Relaxed structures: P4/mmm FePt(100) on Fm-3m CoSi2(110)

2 cells of FePt(100) on 1 of CoSi2(110), with [001] along [1-10]; the film is strained by +1.2% and −2.7% in the plane and +0.8% along its normal. The learned potential PET-MAD placed the film on the substrate, for up to three pairs of terminations. DFT then relaxed up to 6 Å on each side of the interface, with the rest of the substrate held and the rest of the film rigid, and the same atoms of each slab alone.

The interface (7 Co, 10 Fe, 10 Pt and 14 Si atoms), relaxed in r2SCAN+rVV10:
41
Lattice="3.7533 0 0 0 5.3079 0 0 0 40.32" pbc="T T F"
Co 3.749 0.003 7.423
Si 1.874 1.279 7.492
Si 1.873 4.032 7.487
Si 0 1.322 9.266
Co 1.876 2.656 9.292
Si 0 3.993 9.266
Co 3.751 0.001 11.133
Si 1.876 1.327 11.166
Si 1.876 3.986 11.168
Si 0 1.327 13.017
Co 1.877 2.654 13.017
Si 0 3.981 13.017
Si 1.878 1.319 14.879
Si 1.878 3.986 14.88
Co 0.002 5.307 14.928
Si 0.002 1.297 16.799
Co 1.879 2.651 16.761
Si 0.002 4.005 16.798
Si 1.879 1.359 18.562
Si 1.879 3.941 18.562
Co 0.002 5.305 18.852
Fe 1.879 5.301 20.531
Fe 1.879 2.649 20.65
Pt 0.002 1.31 21.788
Pt 0.002 3.984 21.79
Fe 1.879 2.645 23.217
Fe 1.878 5.303 23.23
Pt 0.002 1.32 24.538
Pt 0.002 3.974 24.538
Fe 1.879 2.647 25.875
Fe 1.879 5.301 25.875
Pt 0.002 1.32 27.25
Pt 0.002 3.974 27.25
Fe 1.879 2.647 28.624
Fe 1.879 5.301 28.624
Pt 0.002 1.32 29.999
Pt 0.002 3.974 29.999
Fe 1.879 2.647 31.374
Fe 1.879 5.301 31.374
Pt 0.002 1.32 32.749
Pt 0.002 3.974 32.749

The strained slab of P4/mmm FePt(100) alone (10 Fe and 10 Pt atoms), relaxed in r2SCAN+rVV10:
20
Lattice="3.7533 0 0 0 5.3079 0 0 0 25.6" pbc="T T F"
Fe 1.881 2.649 6.893
Fe 1.881 5.303 6.893
Pt 0.005 1.322 7.965
Pt 0.005 3.976 7.965
Fe 1.881 2.648 9.38
Fe 1.881 5.302 9.38
Pt 0.004 1.321 10.752
Pt 0.004 3.974 10.752
Fe 1.881 2.646 12.113
Fe 1.881 5.3 12.113
Pt 0.005 1.319 13.487
Pt 0.005 3.973 13.487
Fe 1.881 2.646 14.862
Fe 1.881 5.3 14.862
Pt 0.005 1.319 16.237
Pt 0.005 3.973 16.237
Fe 1.881 2.646 17.612
Fe 1.881 5.3 17.612
Pt 0.005 1.319 18.987
Pt 0.005 3.973 18.987

The interface (7 Co, 10 Fe, 10 Pt and 14 Si atoms), relaxed in r2SCAN+rVV10:
41
Lattice="3.7533 0 0 0 5.3079 0 0 0 40.32" pbc="T T F"
Co 3.749 0.003 7.412
Si 1.874 1.279 7.481
Si 1.873 4.032 7.476
Si 0 1.322 9.255
Co 1.876 2.656 9.281
Si 0 3.993 9.255
Co 3.751 0.001 11.123
Si 1.876 1.327 11.155
Si 1.876 3.986 11.157
Si 0 1.327 13.006
Co 1.877 2.654 13.006
Si 0 3.981 13.006
Co 0.001 -0.001 14.891
Si 1.877 1.313 14.864
Si 1.877 3.994 14.865
Co 1.879 2.653 16.724
Si 0.002 1.297 16.767
Si 0.002 4.008 16.766
Si 1.879 1.342 18.527
Si 1.879 3.96 18.529
Co 0.002 5.306 18.692
Pt 1.88 2.648 20.541
Pt 1.88 5.303 20.587
Fe 0.004 1.319 21.938
Fe 0.004 3.977 21.939
Pt 1.88 2.647 23.303
Pt 1.88 5.301 23.305
Fe 0.004 1.32 24.689
Fe 0.004 3.975 24.689
Pt 1.881 2.647 26.028
Pt 1.881 5.301 26.028
Fe 0.004 1.32 27.402
Fe 0.004 3.974 27.402
Pt 1.881 2.647 28.777
Pt 1.881 5.301 28.777
Fe 0.004 1.32 30.152
Fe 0.004 3.974 30.152
Pt 1.881 2.647 31.527
Pt 1.881 5.301 31.527
Fe 0.004 1.32 32.902
Fe 0.004 3.974 32.902

The strained slab of P4/mmm FePt(100) alone (10 Fe and 10 Pt atoms), relaxed in r2SCAN+rVV10:
20
Lattice="3.7533 0 0 0 5.3079 0 0 0 25.6" pbc="T T F"
Pt 1.881 2.636 6.733
Pt 1.881 5.29 6.733
Fe 0.005 1.31 7.999
Fe 0.005 3.964 7.999
Pt 1.881 2.639 9.418
Pt 1.881 5.293 9.418
Fe 0.004 1.314 10.787
Fe 0.004 3.968 10.787
Pt 1.881 2.643 12.113
Pt 1.881 5.298 12.113
Fe 0.004 1.317 13.487
Fe 0.004 3.97 13.487
Pt 1.881 2.643 14.862
Pt 1.881 5.298 14.862
Fe 0.004 1.317 16.237
Fe 0.004 3.97 16.237
Pt 1.881 2.643 17.612
Pt 1.881 5.298 17.612
Fe 0.004 1.317 18.987
Fe 0.004 3.97 18.987
